Relaxed crystal structures

LiTcO4 (P2/c), relaxed in r2SCAN:
{"group": "P2/c", "cell": {"a": 4.71, "b": 5.96, "c": 4.696, "beta": 89.56}, "sites": [["Li", "2f", 0.5, 0.7016, 0.25], ["Tc", "2e", 0, 0.1909, 0.25], ["O", "4g", 0.215, 0.8992, 0.4497], ["O", "4g", 0.2414, 0.3632, 0.409]]}

Li2Pd3O7 (P3), relaxed in r2SCAN:
{"group": "P3", "cell": {"a": 7.951, "c": 5.122}, "sites": [["Pd", "3d", 0.426, 0.1437, -0.0037], ["Pd", "3d", 0.5737, 0.8592, 0], ["O", "3d", 0.2412, 0.1923, 0.2051], ["O", "3d", 0.7524, 0.8055, 0.7987], ["O", "3d", 0.5314, 0.6242, 0.2005], ["O", "3d", 0.4757, 0.3816, 0.8003], ["O", "1c", "2/3", "1/3", 0.1925], ["O", "1b", "1/3", "2/3", 0.8042], ["Li", "1a", 0, 0, 0.9787], ["Li", "3d", 0.751, 0.7998, 0.4355]]}

Li2Pd3O7 (P-3c1), relaxed in r2SCAN:
{"group": "P-3c1", "cell": {"a": 7.931, "c": 9.961}, "sites": [["Pd", "12g", 0.4243, 0.1389, -0.0072], ["O", "12g", 0.2486, 0.1867, 0.1039], ["O", "12g", 0.5354, 0.6247, 0.1078], ["O", "4d", "1/3", "2/3", 0.9095], ["Li", "2b", 0, 0, 0], ["Li", "6f", 0.2503, 0, 0.25]]}

Li2Pd3O7 (P-1), relaxed in r2SCAN:
{"group": "P-1", "cell": {"a": 7.97, "b": 7.95, "c": 5.202, "alpha": 82.32, "beta": 77.63, "gamma": 120.31}, "sites": [["Pd", "2i", 0.4265, 0.144, -0.0044], ["Pd", "2i", 0.8573, 0.2856, -0.006], ["Pd", "2i", 0.7149, 0.5744, 0.0103], ["O", "2i", 0.1893, 0.148, 0.2078], ["O", "2i", 0.7423, 0.0117, 0.2231], ["O", "2i", 0.9053, 0.7147, 0.2134], ["O", "2i", 0.4699, 0.5728, 0.2077], ["O", "2i", 0.3308, 0.8642, 0.2157], ["O", "2i", 0.0395, 0.4189, 0.2094], ["O", "2i", 0.6119, 0.2854, 0.2109], ["Li", "1a", 0, 0, 0], ["Li", "2i", 1.0017, 0.178, 0.5018], ["Li", "1f", 0.5, 0, 0.5]]}

Li4Pd5O12 (C2/c), relaxed in r2SCAN:
{"group": "C2/c", "cell": {"a": 8.454, "b": 8.458, "c": 13.379, "beta": 109.03}, "sites": [["Li", "4a", 0, 0, 0], ["Li", "4e", 0, 0.8867, 0.25], ["Li", "8f", 0.1565, 0.6175, 0.0734], ["Pd", "4c", 0.25, 0.25, 0], ["Pd", "8f", 0.0828, 0.2466, 0.165], ["Pd", "8f", 0.3308, -0.0017, 0.165], ["O", "8f", 0.0195, 0.244, 0.0106], ["O", "8f", 0.2487, 0.0141, 0.01], ["O", "8f", 0.3174, 0.2362, 0.1585], ["O", "8f", 0.0969, 0.0135, 0.1637], ["O", "8f", 0.3493, 0.7612, 0.172], ["O", "8f", 0.5751, 0.9864, 0.1735]]}

Li2Pd3O7 (C2/m), relaxed in r2SCAN:
{"group": "C2/m", "cell": {"a": 5.196, "b": 20.98, "c": 5.035, "beta": 108.78}, "sites": [["Li", "2a", 0, 0, 0], ["Li", "2d", 0, 0.5, 0.5], ["Li", "4h", 0, 0.0728, 0.5], ["Pd", "4g", 0, 0.4301, 0], ["Pd", "4g", 0, 0.1408, 0], ["Pd", "4g", 0, 0.2859, 0], ["O", "4i", 0.7211, 0, 0.2371], ["O", "8j", 0.2349, 0.0714, 0.217], ["O", "8j", 0.737, 0.1407, 0.2161], ["O", "8j", 0.231, 0.2148, 0.2091]]}

Li2PtO3 (C2/m), relaxed in r2SCAN:
{"group": "C2/m", "cell": {"a": 5.194, "b": 8.986, "c": 5.071, "beta": 109.99}, "sites": [["Pt", "4g", 0, 0.1667, 0], ["Li", "2b", 0, 0.5, 0], ["Li", "2c", 0, 0, 0.5], ["Li", "4h", 0, 0.6628, 0.5], ["O", "4i", 0.2319, 0, 0.2357], ["O", "8j", 0.251, 0.3266, 0.2332]]}

Li2Pd2PtO7 (C2/m), relaxed in r2SCAN:
{"group": "C2/m", "cell": {"a": 5.24, "b": 21.115, "c": 5.026, "beta": 109.14}, "sites": [["Li", "2a", 0, 0, 0], ["Li", "2d", 0, 0.5, 0.5], ["Li", "4h", 0, 0.0723, 0.5], ["Pd", "4g", 0, 0.4306, 0], ["Pd", "4g", 0, 0.1399, 0], ["Pt", "4g", 0, 0.2864, 0], ["O", "4i", 0.7213, 0, 0.2377], ["O", "8j", 0.2361, 0.0708, 0.2167], ["O", "8j", 0.7369, 0.1401, 0.2142], ["O", "8j", 0.2297, 0.2144, 0.2071]]}

Li2Pt3O7 (C2/m), relaxed in r2SCAN:
{"group": "C2/m", "cell": {"a": 5.309, "b": 21.488, "c": 4.965, "beta": 108.88}, "sites": [["Li", "2a", 0, 0, 0], ["Li", "2d", 0, 0.5, 0.5], ["Li", "4h", 0, 0.0697, 0.5], ["Pt", "4g", 0, 0.4299, 0], ["Pt", "4g", 0, 0.1409, 0], ["Pt", "4g", 0, 0.2858, 0], ["O", "4i", 0.7192, 0, 0.2344], ["O", "8j", 0.2321, 0.0712, 0.215], ["O", "8j", 0.7325, 0.1411, 0.2117], ["O", "8j", 0.2278, 0.2145, 0.2059]]}

Li4Pt5O12 (C2/c), relaxed in r2SCAN:
{"group": "C2/c", "cell": {"a": 8.585, "b": 8.592, "c": 13.592, "beta": 109.59}, "sites": [["Li", "4a", 0, 0, 0], ["Li", "4e", 0, 0.8878, 0.25], ["Li", "8f", 0.1548, 0.616, 0.0718], ["Pt", "4c", 0.25, 0.25, 0], ["Pt", "8f", 0.082, 0.2441, 0.1647], ["Pt", "8f", 0.3301, 0.9957, 0.1648], ["O", "8f", 0.0204, 0.2432, 0.0105], ["O", "8f", 0.2485, 0.0148, 0.0099], ["O", "8f", 0.314, 0.2315, 0.1573], ["O", "8f", 0.097, 0.0121, 0.163], ["O", "8f", 0.3514, 0.7603, 0.1732], ["O", "8f", 0.5737, 0.9821, 0.174]]}

Li2PdPt2O7 (C2/m), relaxed in r2SCAN:
{"group": "C2/m", "cell": {"a": 5.291, "b": 21.234, "c": 5.02, "beta": 109.82}, "sites": [["Li", "2a", 0, 0, 0], ["Li", "2d", 0, 0.5, 0.5], ["Li", "4h", 0, 0.0704, 0.5], ["Pd", "4g", 0, 0.4309, 0], ["Pt", "4g", 0, 0.1399, 0], ["Pt", "4g", 0, 0.2863, 0], ["O", "4i", 0.7225, 0, 0.2393], ["O", "8j", 0.2378, 0.0703, 0.2147], ["O", "8j", 0.7374, 0.1401, 0.2129], ["O", "8j", 0.2316, 0.2142, 0.2058]]}

Li4PdPt4O12 (C2/c), relaxed in r2SCAN:
{"group": "C2/c", "cell": {"a": 8.576, "b": 8.584, "c": 13.496, "beta": 109.29}, "sites": [["Li", "4a", 0, 0, 0], ["Li", "4e", 0, 0.8898, 0.25], ["Li", "8f", 0.1549, 0.6163, 0.0729], ["Pd", "4c", 0.25, 0.25, 0], ["Pt", "8f", 0.0825, 0.2464, 0.1642], ["Pt", "8f", 0.3304, 0.9982, 0.1642], ["O", "8f", 0.0206, 0.2437, 0.0093], ["O", "8f", 0.2483, 0.0159, 0.0087], ["O", "8f", 0.3149, 0.2341, 0.1571], ["O", "8f", 0.0975, 0.0144, 0.1628], ["O", "8f", 0.3516, 0.7625, 0.1729], ["O", "8f", 0.5741, 0.9845, 0.1738]]}

Li4Pt5O12 (P-1), relaxed in r2SCAN:
{"group": "P-1", "cell": {"a": 6.078, "b": 10.48, "c": 8.537, "alpha": 66.49, "beta": 89.13, "gamma": 72.49}, "sites": [["Li", "1a", 0, 0, 0], ["Li", "1g", 0, 0.5, 0.5], ["Li", "2i", 0.9089, 0.1651, 0.5576], ["Li", "2i", 0.415, 0.1838, 0.7906], ["Li", "2i", 0.7631, 0.5042, 0.1308], ["Pt", "1f", 0.5, 0, 0.5], ["Pt", "1h", 0.5, 0.5, 0.5], ["Pt", "2i", 0.1668, 0.1648, 0.1629], ["Pt", "2i", 0.6716, 0.1649, 0.1631], ["Pt", "2i", 0.8388, 0.3307, 0.8297], ["Pt", "2i", 0.329, 0.3358, 0.334], ["O", "2i", 0.8453, 0.312, 0.0816], ["O", "2i", 0.3419, 0.3153, 0.1012], ["O", "2i", 0.9921, 0.0209, 0.2322], ["O", "2i", 0.4934, 0.0185, 0.2531], ["O", "2i", 0.8174, 0.3455, 0.5914], ["O", "2i", 0.3358, 0.3478, 0.5598], ["O", "2i", 0.1445, 0.1728, 0.9266], ["O", "2i", 0.6886, 0.1719, 0.9272], ["O", "2i", 0.6405, 0.1642, 0.406], ["O", "2i", 0.1952, 0.1671, 0.4045], ["O", "2i", 0.97, 0.4994, 0.7434], ["O", "2i", 0.5283, 0.501, 0.7352]]}

Li4Pt5O12 (P2/m), relaxed in r2SCAN:
{"group": "P2/m", "cell": {"a": 5.286, "b": 9.198, "c": 4.954, "beta": 107.64}, "sites": [["Li", "1a", 0, 0, 0], ["Li", "1g", 0.5, 0, 0.5], ["Li", "2k", 0, 0.1623, 0.5], ["Pt", "2j", 0.5, 0.164, 0], ["Pt", "2i", 0, 0.3303, 0], ["Pt", "1e", 0.5, 0.5, 0], ["O", "2m", 0.7149, 0, 0.2315], ["O", "4o", 0.2283, 0.1667, 0.2162], ["O", "4o", 0.7266, 0.3312, 0.21], ["O", "2n", 0.225, 0.5, 0.2076]]}
